Relaxed crystal structures

RbCeAuSe3 (Cmcm), relaxed in r2SCAN+rVV10:
{"group": "Cmcm", "cell": {"a": 4.217, "b": 14.898, "c": 10.776}, "sites": [["Rb", "4c", 0, 0.2519, 0.25], ["Ce", "4a", 0, 0, 0], ["Au", "4c", 0, 0.5424, 0.25], ["Se", "4c", 0, 0.9328, 0.25], ["Se", "8f", 0, 0.3714, 0.5447]]}

RbAg5Se3 (P4/nbm), relaxed in r2SCAN+rVV10:
{"group": "P4/nbm", "origin": 2, "cell": {"a": 5.935, "c": 11.366}, "sites": [["Rb", "2c", 0.75, 0.25, 0], ["Ag", "8m", 0.0559, 0.9441, 0.3098], ["Ag", "2b", 0.25, 0.25, 0.5], ["Se", "4g", 0.25, 0.25, 0.1718], ["Se", "2d", 0.75, 0.25, 0.5]]}

RbInSn2Se6 (P1), relaxed in r2SCAN+rVV10:
{"group": "P1", "cell": {"a": 6.915, "b": 6.859, "c": 6.964, "alpha": 98.78, "beta": 100.7, "gamma": 100.67}, "sites": [["Rb", "1a", 0, 0, 0], ["In", "1a", 0.1792, 0.4676, 0.5983], ["Sn", "1a", 0.5959, 0.186, 0.4635], ["Sn", "1a", 0.4508, 0.6124, 0.1724], ["Se", "1a", 0.4323, 0.7565, 0.8589], ["Se", "1a", 0.8565, 0.4241, 0.7427], ["Se", "1a", 0.7385, 0.8661, 0.4245], ["Se", "1a", 0.1049, 0.5602, 0.2488], ["Se", "1a", 0.2561, 0.1098, 0.5502], ["Se", "1a", 0.5568, 0.274, 0.116]]}

RbTlSn2Se6 (P1), relaxed in r2SCAN+rVV10:
{"group": "P1", "cell": {"a": 6.922, "b": 6.854, "c": 7.02, "alpha": 98.16, "beta": 101.34, "gamma": 100.42}, "sites": [["Rb", "1a", 0, 0, 0], ["Tl", "1a", 0.1787, 0.4671, 0.5995], ["Sn", "1a", 0.593, 0.1798, 0.4637], ["Sn", "1a", 0.4513, 0.612, 0.1741], ["Se", "1a", 0.4344, 0.7632, 0.8653], ["Se", "1a", 0.8471, 0.4169, 0.745], ["Se", "1a", 0.7375, 0.8606, 0.4288], ["Se", "1a", 0.1021, 0.5575, 0.2387], ["Se", "1a", 0.2508, 0.0967, 0.5401], ["Se", "1a", 0.5595, 0.2743, 0.1197]]}

RbLuSn2Se6 (P1), relaxed in r2SCAN+rVV10:
{"group": "P1", "cell": {"a": 7.235, "b": 6.28, "c": 7.661, "alpha": 90.81, "beta": 101.16, "gamma": 111.95}, "sites": [["Rb", "1a", 0, 0, 0], ["Lu", "1a", 0.2227, 0.5878, 0.6092], ["Sn", "1a", 0.5721, 0.2385, 0.5198], ["Sn", "1a", 0.4026, 0.6418, 0.1978], ["Se", "1a", 0.4806, 0.83, 0.9237], ["Se", "1a", 0.8861, 0.4694, 0.7512], ["Se", "1a", 0.6229, 0.8494, 0.5072], ["Se", "1a", 0.0509, 0.5442, 0.2493], ["Se", "1a", 0.2389, 0.1588, 0.6128], ["Se", "1a", 0.5263, 0.31, 0.19]]}

RbIn2NbSe6 (P1), relaxed in r2SCAN+rVV10:
{"group": "P1", "cell": {"a": 6.88, "b": 7.074, "c": 6.712, "alpha": 104.51, "beta": 97, "gamma": 98.86}, "sites": [["Rb", "1a", 0, 0, 0], ["Nb", "1a", 0.1679, 0.454, 0.621], ["In", "1a", 0.6078, 0.1669, 0.4518], ["In", "1a", 0.4868, 0.5788, 0.1986], ["Se", "1a", 0.4182, 0.7109, 0.8621], ["Se", "1a", 0.8592, 0.444, 0.7556], ["Se", "1a", 0.7562, 0.856, 0.4403], ["Se", "1a", 0.1235, 0.5429, 0.2982], ["Se", "1a", 0.2573, 0.1297, 0.5739], ["Se", "1a", 0.556, 0.2278, 0.0931]]}

RbInSn2Se6 (P1), relaxed in r2SCAN+rVV10:
{"group": "P1", "cell": {"a": 6.937, "b": 6.889, "c": 13.843, "alpha": 99.57, "beta": 99.93, "gamma": 100.74}, "sites": [["Rb", "1a", 0, 0, 0], ["Rb", "1a", -0.0118, 0.0036, 0.5091], ["In", "1a", 0.1766, 0.461, 0.3072], ["Sn", "1a", 0.594, 0.1853, 0.2393], ["Sn", "1a", 0.447, 0.6064, 0.0939], ["Sn", "1a", 0.1685, 0.4611, 0.8072], ["In", "1a", 0.5921, 0.1843, 0.7334], ["Sn", "1a", 0.4586, 0.6077, 0.5943], ["Se", "1a", 0.4168, 0.7553, 0.4381], ["Se", "1a", 0.8534, 0.4218, 0.3801], ["Se", "1a", 0.7373, 0.8667, 0.2135], ["Se", "1a", 0.1028, 0.5526, 0.1318], ["Se", "1a", 0.2491, 0.1023, 0.2757], ["Se", "1a", 0.5639, 0.2747, 0.0652], ["Se", "1a", 0.4294, 0.7459, 0.9337], ["Se", "1a", 0.8538, 0.4396, 0.8763], ["Se", "1a", 0.7364, 0.862, 0.7194], ["Se", "1a", 0.11, 0.5692, 0.639], ["Se", "1a", 0.2513, 0.1185, 0.7897], ["Se", "1a", 0.531, 0.2618, 0.5561]]}

RbInSn2Se6 (P63/mcm), relaxed in r2SCAN+rVV10:
{"group": "P6_3/mcm", "cell": {"a": 6.698, "c": 16.682}, "sites": [["Rb", "2a", 0, 0, 0.25], ["In", "2b", 0, 0, 0], ["Sn", "4d", "1/3", "2/3", 0], ["Se", "12k", 0.3424, 0, 0.0934]]}

RbInSn2Se6 (Cmcm), relaxed in r2SCAN+rVV10:
{"group": "Cmcm", "cell": {"a": 11.624, "b": 6.694, "c": 16.868}, "sites": [["Rb", "4c", 0, 0.6789, 0.25], ["In", "4a", 0, 0, 0], ["Sn", "8e", 0.3351, 0, 0], ["Se", "8f", 0, 0.3383, 0.0931], ["Se", "16h", 0.1704, 0.8301, 0.0919]]}
